Relaxed structures: Pnma Ni2Si(001) on F-43m YNiSb(110)

3 cells of Ni2Si(001) on 2 of YNiSb(110), with [1-10] along [001]; the film is strained by +4.9% and −1.5% in the plane and −1.0% along its normal. The learned potential PET-MAD placed the film on the substrate, for up to three pairs of terminations. DFT then relaxed up to 6 Å on each side of the interface, with the rest of the substrate held and the rest of the film rigid, and the same atoms of each slab alone.

The interface (68 Ni, 20 Sb, 24 Si and 20 Y atoms), relaxed in r2SCAN+rVV10:
132
Lattice="0 6.312 0 -8.9265 0 0 0 0 48" pbc="T T F"
Sb -6.695 0.065 6.554
Sb -2.231 0.065 6.554
Y -6.698 3.201 6.615
Y -2.234 3.201 6.615
Ni -4.467 1.512 6.806
Ni -0.003 1.512 6.806
Sb -4.465 3.168 8.84
Sb -0.002 3.168 8.84
Ni -6.695 4.711 8.857
Ni -2.232 4.711 8.857
Y -4.463 6.306 8.863
Y 0 6.306 8.863
Sb -6.695 0 11.09
Sb -2.232 0 11.09
Ni -4.463 1.578 11.09
Ni 0 1.578 11.09
Y -6.695 3.156 11.09
Y -2.232 3.156 11.09
Y -4.463 0 13.321
Y 0 0 13.321
Sb -4.463 3.156 13.321
Sb 0 3.156 13.321
Ni -6.695 4.734 13.321
Ni -2.232 4.734 13.321
Sb -6.695 0 15.553
Sb -2.232 0 15.553
Ni -4.463 1.578 15.553
Ni 0 1.578 15.553
Y -6.695 3.156 15.553
Y -2.232 3.156 15.553
Y -4.463 0 17.785
Y 0 0 17.785
Sb -4.463 3.156 17.785
Sb 0 3.156 17.785
Ni -6.695 4.734 17.785
Ni -2.232 4.734 17.785
Sb -6.695 0 20.016
Sb -2.232 0 20.016
Ni -4.463 1.578 20.016
Ni 0 1.578 20.016
Y -6.695 3.156 20.016
Y -2.232 3.156 20.016
Sb -4.461 3.152 22.236
Sb -0.001 3.158 22.232
Ni -6.69 4.741 22.239
Ni -2.228 4.736 22.237
Y -4.464 6.306 22.25
Y -8.912 0 22.258
Y -2.232 3.142 24.448
Y -6.706 3.169 24.434
Sb -6.667 0.017 24.531
Ni -8.909 1.585 24.459
Ni -4.456 1.562 24.459
Sb -2.221 6.306 24.474
Sb -4.587 3.188 26.605
Sb -8.906 3.286 26.624
Ni -2.236 4.702 26.689
Y -4.319 0.088 26.834
Y -0.032 0.057 26.762
Ni -6.644 4.828 26.788
Si -6.563 6.298 28.609
Si -3.094 4.206 28.66
Si -0.783 2.009 28.771
Ni -5.088 2.013 28.867
Ni -2.003 6.294 28.905
Ni -7.857 4.327 28.963
Ni -5.296 4.59 29.557
Ni -8.458 0.42 29.747
Ni -2.705 2.309 29.822
Si -3.976 0.382 29.985
Si -6.785 2.777 30.144
Si -0.765 4.881 30.163
Ni -6.125 0.611 30.767
Ni -0.116 2.75 30.751
Ni -3.038 4.734 30.818
Ni -1.596 0.57 31.415
Ni -4.662 2.717 31.412
Ni -7.538 4.808 31.457
Si -5.273 4.882 31.898
Si -8.275 0.637 32.007
Si -2.358 2.714 32.016
Ni -3.961 0.435 32.302
Ni -6.981 2.491 32.386
Ni -1.021 4.58 32.387
Ni -6.43 0.055 33.219
Ni -0.511 2.163 33.212
Ni -3.512 4.273 33.224
Si -5.143 1.912 33.59
Si -8.128 4.012 33.605
Si -2.187 6.114 33.592
Ni -2.881 1.965 34.162
Ni -5.857 4.069 34.162
Ni -8.832 6.173 34.162
Ni -7.345 1.965 34.87
Ni -1.394 4.069 34.87
Ni -4.369 6.173 34.87
Si -0.688 1.905 35.441
Si -3.664 4.009 35.441
Si -6.639 6.113 35.441
Ni -2.005 0.06 35.827
Ni -4.981 2.164 35.827
Ni -7.956 4.268 35.827
Ni -8.482 0.357 36.657
Ni -2.531 2.461 36.657
Ni -5.507 4.565 36.657
Si -3.844 0.614 37.04
Si -6.819 2.718 37.04
Si -0.869 4.822 37.04
Ni -6.125 0.54 37.616
Ni -0.174 2.644 37.616
Ni -3.15 4.748 37.616
Ni -1.66 0.544 38.33
Ni -4.635 2.648 38.33
Ni -7.611 4.752 38.33
Si -8.298 0.625 38.881
Si -2.347 2.728 38.881
Si -5.323 4.832 38.881
Ni -4.031 0.348 39.222
Ni -7.006 2.452 39.222
Ni -1.055 4.556 39.222
Ni -6.497 0.015 40.142
Ni -0.546 2.119 40.142
Ni -3.522 4.223 40.142
Si -5.193 1.861 40.7
Si -8.168 3.965 40.7
Si -2.217 6.069 40.7
Ni -2.922 1.916 40.885
Ni -5.898 4.02 40.885
Ni -8.873 6.124 40.885
Ni -7.398 1.897 41.467
Ni -1.447 4.001 41.467
Ni -4.423 6.105 41.467

The strained slab of Pnma Ni2Si(001) alone (48 Ni and 24 Si atoms), relaxed in r2SCAN+rVV10:
72
Lattice="0 6.312 0 -8.9265 0 0 0 0 25.92" pbc="T T F"
Si -0.438 2.152 6.532
Si -6.491 6.177 6.538
Si -3.826 3.905 6.596
Ni -1.815 0.24 6.93
Ni -5.049 1.972 6.852
Ni -8.029 4.216 6.891
Ni -8.382 0.396 7.647
Ni -2.452 2.516 7.615
Ni -5.679 4.381 7.689
Si -6.962 2.481 7.896
Si -3.714 0.66 8.034
Si -0.879 4.864 8.042
Ni -3.135 4.823 8.551
Ni -6.003 0.489 8.67
Ni -0.156 2.726 8.73
Ni -4.537 2.663 9.288
Ni -1.562 0.589 9.411
Ni -7.623 4.853 9.361
Si -8.207 0.709 9.895
Si -2.313 2.742 9.879
Si -5.317 4.809 9.885
Ni -6.89 2.572 10.217
Ni -3.967 0.37 10.265
Ni -1.03 4.596 10.29
Ni -6.415 0.092 11.133
Ni -0.474 2.188 11.147
Ni -3.473 4.264 11.103
Si -5.107 1.933 11.485
Si -8.103 4.027 11.501
Si -2.168 6.109 11.526
Ni -2.853 1.98 12.067
Ni -5.829 4.084 12.067
Ni -8.804 6.188 12.067
Ni -7.316 1.98 12.775
Ni -1.365 4.083 12.775
Ni -4.341 6.188 12.775
Si -0.66 1.92 13.345
Si -3.636 4.024 13.345
Si -6.611 6.128 13.345
Ni -1.977 0.075 13.732
Ni -4.952 2.179 13.732
Ni -7.928 4.283 13.732
Ni -8.454 0.371 14.562
Ni -2.503 2.475 14.562
Ni -5.478 4.579 14.562
Si -3.816 0.628 14.944
Si -6.791 2.732 14.944
Si -0.84 4.836 14.944
Ni -6.097 0.555 15.521
Ni -0.146 2.659 15.521
Ni -3.122 4.763 15.521
Ni -1.631 0.558 16.235
Ni -4.607 2.662 16.235
Ni -7.582 4.766 16.235
Si -8.27 0.639 16.786
Si -2.319 2.743 16.786
Si -5.294 4.847 16.786
Ni -4.002 0.362 17.127
Ni -6.978 2.466 17.127
Ni -1.027 4.57 17.127
Ni -6.469 0.03 18.047
Ni -0.518 2.134 18.047
Ni -3.494 4.238 18.047
Si -5.164 1.875 18.605
Si -8.14 3.979 18.605
Si -2.189 6.083 18.605
Ni -2.894 1.931 18.79
Ni -5.87 4.035 18.79
Ni -8.845 6.139 18.79
Ni -7.37 1.911 19.372
Ni -1.419 4.015 19.372
Ni -4.395 6.119 19.372

The interface (68 Ni, 20 Sb, 24 Si and 20 Y atoms), relaxed in r2SCAN+rVV10:
132
Lattice="0 6.312 0 -8.9265 0 0 0 0 48" pbc="T T F"
Sb -6.695 0.065 6.637
Sb -2.231 0.065 6.637
Y -6.698 3.201 6.698
Y -2.234 3.201 6.698
Ni -4.467 1.512 6.888
Ni -0.003 1.512 6.888
Sb -4.465 3.168 8.923
Sb -0.002 3.168 8.923
Ni -6.695 4.711 8.94
Ni -2.232 4.711 8.94
Y -4.463 6.306 8.946
Y 0 6.306 8.946
Sb -6.695 0 11.173
Sb -2.232 0 11.173
Ni -4.463 1.578 11.173
Ni 0 1.578 11.173
Y -6.695 3.156 11.173
Y -2.232 3.156 11.173
Y -4.463 0 13.404
Y 0 0 13.404
Sb -4.463 3.156 13.404
Sb 0 3.156 13.404
Ni -6.695 4.734 13.404
Ni -2.232 4.734 13.404
Sb -6.695 0 15.636
Sb -2.232 0 15.636
Ni -4.463 1.578 15.636
Ni 0 1.578 15.636
Y -6.695 3.156 15.636
Y -2.232 3.156 15.636
Y -4.463 0 17.867
Y 0 0 17.867
Sb -4.463 3.156 17.867
Sb 0 3.156 17.867
Ni -6.695 4.734 17.867
Ni -2.232 4.734 17.867
Sb -6.695 0 20.099
Sb -2.232 0 20.099
Ni -4.463 1.578 20.099
Ni 0 1.578 20.099
Y -6.695 3.156 20.099
Y -2.232 3.156 20.099
Y -8.925 0.002 22.342
Y -4.461 0.006 22.336
Sb -8.923 3.161 22.325
Sb -4.475 3.164 22.304
Ni -6.691 4.741 22.336
Ni -2.235 4.749 22.308
Ni -8.923 1.602 24.517
Ni -4.467 1.568 24.538
Y -6.661 3.15 24.549
Y -2.295 3.181 24.509
Sb -6.669 -0.001 24.602
Sb -2.239 0.032 24.574
Sb -0.085 3.324 26.538
Sb -4.468 3.226 26.84
Ni -6.625 4.761 26.84
Ni -2.285 4.818 26.783
Y -8.917 0.116 26.862
Y -4.432 0.135 26.93
Ni -5.963 2.008 28.599
Ni -2.059 0.373 28.673
Ni -7.955 4 28.7
Si -6.666 6.138 28.809
Si -3.1 4.698 28.924
Si -0.62 2.24 28.968
Ni -5.411 4.282 29.303
Ni -3.112 2.438 29.443
Ni -8.729 0.152 29.711
Ni -4.415 0.216 29.942
Ni -1.223 4.174 30.25
Ni -7.542 2.329 30.456
Si -5.172 2.325 30.688
Si -7.885 4.548 30.817
Si -2.269 6.257 30.841
Ni -6.62 0.088 31.141
Ni -3.674 4.242 31.145
Ni -1.01 1.839 31.178
Ni -3.382 1.64 31.945
Ni -6.086 3.964 31.995
Ni -0.365 5.835 32.026
Si -4.816 5.836 32.331
Si -8.03 1.35 32.427
Si -1.968 3.488 32.399
Ni -5.697 1.61 32.949
Ni -8.572 3.572 32.89
Ni -2.661 5.687 33.052
Ni -1.19 1.519 33.708
Ni -4.126 3.616 33.675
Ni -7.114 5.741 33.662
Si -3.436 1.469 34.226
Si -6.412 3.573 34.226
Si -0.461 5.677 34.226
Ni -7.728 1.728 34.612
Ni -1.777 3.832 34.612
Ni -4.753 5.936 34.612
Ni -5.266 2.048 35.454
Ni -8.242 4.152 35.454
Ni -2.291 6.256 35.454
Si -6.585 0.203 35.841
Si -0.633 2.308 35.841
Si -3.609 4.412 35.841
Ni -8.852 0.145 36.411
Ni -2.901 2.249 36.411
Ni -5.877 4.353 36.411
Ni -4.385 0.151 37.079
Ni -7.36 2.256 37.079
Ni -1.409 4.359 37.079
Si -2.136 0.177 37.715
Si -5.111 2.281 37.715
Si -8.087 4.385 37.715
Ni -0.801 2.064 38.058
Ni -3.777 4.168 38.058
Ni -6.753 6.272 38.058
Ni -3.257 1.749 38.889
Ni -6.233 3.853 38.889
Ni -0.282 5.957 38.889
Si -7.861 1.55 39.251
Si -1.91 3.654 39.251
Si -4.885 5.758 39.251
Ni -5.594 1.601 40.011
Ni -8.569 3.705 40.011
Ni -2.618 5.809 40.011
Ni -1.167 1.551 40.479
Ni -4.143 3.655 40.479
Ni -7.119 5.759 40.479
Si -3.407 1.539 41.162
Si -6.383 3.643 41.162
Si -0.431 5.747 41.162
Ni -7.734 1.731 41.385
Ni -1.782 3.835 41.385
Ni -4.758 5.939 41.385

The strained slab of Pnma Ni2Si(001) alone (48 Ni and 24 Si atoms), relaxed in r2SCAN+rVV10:
72
Lattice="0 6.312 0 -8.9265 0 0 0 0 25.92" pbc="T T F"
Ni -7.938 3.881 6.639
Ni -1.998 0.176 6.674
Si -6.593 5.754 6.749
Ni -6.463 1.648 6.765
Si -3.228 4.561 6.837
Si -0.562 2.18 6.911
Ni -5.395 3.937 7.218
Ni -8.638 0.129 7.488
Ni -2.998 2.334 7.495
Ni -4.486 0.054 7.709
Ni -1.252 4.172 8.059
Si -5.194 2.16 8.588
Ni -7.625 2.405 8.572
Si -7.908 4.583 8.735
Si -2.375 6.242 8.766
Ni -6.625 0.117 9.053
Ni -1.04 1.792 9.103
Ni -3.678 4.201 9.099
Ni -3.393 1.654 9.893
Ni -6.063 3.966 9.883
Ni -0.423 5.811 9.896
Si -4.822 5.841 10.233
Si -1.929 3.504 10.29
Si -8.082 1.295 10.399
Ni -8.563 3.57 10.811
Ni -5.714 1.615 10.868
Ni -2.678 5.688 10.978
Ni -1.202 1.52 11.637
Ni -4.13 3.613 11.602
Ni -7.119 5.731 11.566
Si -3.44 1.467 12.141
Si -6.415 3.571 12.141
Si -0.464 5.675 12.141
Ni -7.732 1.726 12.528
Ni -1.781 3.83 12.528
Ni -4.756 5.934 12.528
Ni -5.27 2.046 13.37
Ni -8.245 4.15 13.37
Ni -2.295 6.254 13.37
Si -6.588 0.201 13.757
Si -0.637 2.305 13.757
Si -3.613 4.409 13.757
Ni -8.856 0.142 14.326
Ni -2.905 2.246 14.326
Ni -5.88 4.35 14.326
Ni -4.388 0.149 14.995
Ni -7.364 2.253 14.995
Ni -1.413 4.357 14.995
Si -2.139 0.174 15.631
Si -5.115 2.279 15.631
Si -8.09 4.383 15.631
Ni -0.805 2.062 15.973
Ni -3.781 4.166 15.973
Ni -6.756 6.27 15.973
Ni -3.261 1.746 16.805
Ni -6.236 3.85 16.805
Ni -0.285 5.954 16.805
Si -7.864 1.547 17.167
Si -1.913 3.651 17.167
Si -4.889 5.755 17.167
Ni -5.597 1.599 17.927
Ni -8.573 3.703 17.927
Ni -2.622 5.807 17.927
Ni -1.171 1.549 18.395
Ni -4.147 3.653 18.395
Ni -7.122 5.757 18.395
Si -3.411 1.536 19.078
Si -6.386 3.64 19.078
Si -0.435 5.744 19.078
Ni -7.737 1.729 19.3
Ni -1.786 3.833 19.3
Ni -4.762 5.937 19.3

The interface (68 Ni, 20 Sb, 24 Si and 20 Y atoms), relaxed in r2SCAN+rVV10:
132
Lattice="0 6.312 0 -8.9265 0 0 0 0 48" pbc="T T F"
Sb -6.695 0.065 6.668
Sb -2.231 0.065 6.668
Y -6.698 3.201 6.729
Y -2.234 3.201 6.729
Ni -4.467 1.512 6.919
Ni -0.003 1.512 6.919
Sb -4.465 3.168 8.954
Sb -0.002 3.168 8.954
Ni -6.695 4.711 8.971
Ni -2.232 4.711 8.971
Y -4.463 6.306 8.977
Y 0 6.306 8.977
Sb -6.695 0 11.203
Sb -2.232 0 11.203
Ni -4.463 1.578 11.203
Ni 0 1.578 11.203
Y -6.695 3.156 11.203
Y -2.232 3.156 11.203
Y -4.463 0 13.435
Y 0 0 13.435
Sb -4.463 3.156 13.435
Sb 0 3.156 13.435
Ni -6.695 4.734 13.435
Ni -2.232 4.734 13.435
Sb -6.695 0 15.667
Sb -2.232 0 15.667
Ni -4.463 1.578 15.667
Ni 0 1.578 15.667
Y -6.695 3.156 15.667
Y -2.232 3.156 15.667
Y -4.463 0 17.898
Y 0 0 17.898
Sb -4.463 3.156 17.898
Sb 0 3.156 17.898
Ni -6.695 4.734 17.898
Ni -2.232 4.734 17.898
Sb -6.695 0 20.13
Sb -2.232 0 20.13
Ni -4.463 1.578 20.13
Ni 0 1.578 20.13
Y -6.695 3.156 20.13
Y -2.232 3.156 20.13
Sb -8.923 3.18 22.338
Ni -6.675 4.759 22.348
Y -4.44 0.014 22.353
Y 0.001 0.01 22.364
Sb -4.438 3.167 22.366
Ni -2.227 4.738 22.365
Ni -8.905 1.639 24.491
Sb -6.611 0.029 24.568
Sb -2.276 0.032 24.627
Ni -4.432 1.595 24.593
Y -6.687 3.188 24.56
Y -2.174 3.201 24.623
Y -8.863 0.102 26.633
Sb -4.508 3.318 26.692
Sb -8.778 3.184 26.799
Ni -6.664 4.726 26.948
Ni -2.056 4.81 26.942
Y -4.542 0.117 27.054
Ni -6.517 2.176 28.326
Ni -3.472 4.307 28.81
Si -7.203 6.215 28.881
Si -1.236 4.069 29.024
Ni -0.641 6.16 29.04
Si -4.3 2.22 29.142
Ni -8.861 2.215 29.274
Ni -5.855 4.427 29.402
Ni -2.99 0.36 29.451
Ni -5.499 0.655 30.187
Ni -2.408 2.673 30.312
Ni -8.223 4.561 30.265
Si -6.955 2.733 30.546
Si -4.146 5.206 30.735
Si -1.194 0.946 30.81
Ni -7.832 0.661 31.155
Ni -1.794 5 31.218
Ni -4.752 2.96 31.285
Ni -0.297 2.844 31.928
Ni -6.244 5.021 31.927
Ni -3.308 0.812 31.997
Si -5.596 0.874 32.468
Si -2.577 2.982 32.527
Si -8.521 5.014 32.466
Ni -6.888 2.723 32.849
Ni -0.888 0.555 32.941
Ni -3.886 4.813 32.913
Ni -7.379 0.269 33.717
Ni -4.42 2.379 33.737
Ni -1.41 4.479 33.735
Si -2.741 0.021 34.115
Si -8.692 2.125 34.115
Si -5.716 4.229 34.115
Ni -5.008 0.08 34.684
Ni -2.033 2.184 34.684
Ni -7.984 4.288 34.684
Ni -0.547 0.079 35.394
Ni -6.498 2.183 35.394
Ni -3.522 4.287 35.394
Si -7.205 0.021 35.963
Si -4.229 2.124 35.963
Si -1.254 4.228 35.963
Ni -2.911 0.279 36.349
Ni -8.862 2.383 36.349
Ni -5.886 4.487 36.349
Ni -5.362 0.577 37.177
Ni -2.387 2.681 37.177
Ni -8.338 4.785 37.177
Si -1.077 0.837 37.594
Si -7.028 2.941 37.594
Si -4.053 5.045 37.594
Ni -7.731 0.776 38.136
Ni -4.756 2.88 38.136
Ni -1.78 4.984 38.136
Ni -3.261 0.766 38.81
Ni -0.286 2.87 38.81
Ni -6.237 4.974 38.81
Si -5.566 0.869 39.384
Si -2.59 2.973 39.384
Si -8.541 5.077 39.384
Ni -0.876 0.552 39.844
Ni -6.827 2.656 39.844
Ni -3.852 4.76 39.844
Ni -7.383 0.284 40.644
Ni -4.408 2.388 40.644
Ni -1.432 4.492 40.644
Si -2.757 0.054 41.055
Si -8.708 2.158 41.055
Si -5.732 4.262 41.055
Ni -4.98 0.041 41.35
Ni -2.004 2.145 41.35
Ni -7.955 4.249 41.35

The strained slab of Pnma Ni2Si(001) alone (48 Ni and 24 Si atoms), relaxed in r2SCAN+rVV10:
72
Lattice="0 6.312 0 -8.9265 0 0 0 0 25.92" pbc="T T F"
Ni -3.542 4.318 6.553
Ni -0.282 0.308 6.809
Ni -6.645 2.042 6.862
Si -4.364 2.253 7.028
Si -1.377 4.621 7.048
Si -7.026 6.185 7.01
Ni -2.839 0.356 7.449
Ni -0.098 2.664 7.479
Ni -5.829 4.369 7.477
Ni -2.455 2.834 8.208
Ni -5.231 0.502 8.252
Ni -8.331 4.852 8.271
Si -3.946 5.009 8.63
Si -1.119 1.051 8.717
Si -7.131 3.046 8.749
Ni -7.708 0.841 9.178
Ni -4.779 2.869 9.296
Ni -1.727 5.086 9.332
Ni -6.234 5.03 9.947
Ni -3.233 0.85 9.966
Ni -0.297 2.959 10.019
Si -5.524 0.881 10.482
Si -2.586 3.034 10.479
Si -8.502 5.13 10.51
Ni -0.877 0.655 10.908
Ni -6.828 2.731 10.922
Ni -3.882 4.875 10.891
Ni -7.346 0.329 11.732
Ni -4.375 2.425 11.754
Ni -1.411 4.536 11.764
Si -2.712 0.075 12.129
Si -8.663 2.179 12.129
Si -5.688 4.283 12.129
Ni -4.98 0.134 12.698
Ni -2.005 2.238 12.698
Ni -7.956 4.342 12.698
Ni -0.518 0.132 13.408
Ni -6.469 2.236 13.408
Ni -3.494 4.34 13.408
Si -7.176 0.074 13.977
Si -4.201 2.178 13.977
Si -1.225 4.282 13.977
Ni -2.883 0.333 14.363
Ni -8.834 2.437 14.363
Ni -5.858 4.541 14.363
Ni -5.334 0.631 15.191
Ni -2.359 2.735 15.191
Ni -8.31 4.839 15.191
Si -1.049 0.891 15.608
Si -7 2.995 15.608
Si -4.024 5.099 15.608
Ni -7.703 0.829 16.15
Ni -4.727 2.933 16.15
Ni -1.752 5.037 16.15
Ni -3.233 0.82 16.824
Ni -0.258 2.924 16.824
Ni -6.209 5.028 16.824
Si -5.537 0.923 17.398
Si -2.562 3.027 17.398
Si -8.513 5.131 17.398
Ni -0.848 0.606 17.858
Ni -6.799 2.709 17.858
Ni -3.824 4.813 17.858
Ni -7.355 0.338 18.658
Ni -4.38 2.442 18.658
Ni -1.404 4.545 18.658
Si -2.728 0.107 19.069
Si -8.679 2.212 19.069
Si -5.704 4.316 19.069
Ni -4.951 0.095 19.364
Ni -1.976 2.199 19.364
Ni -7.927 4.303 19.364
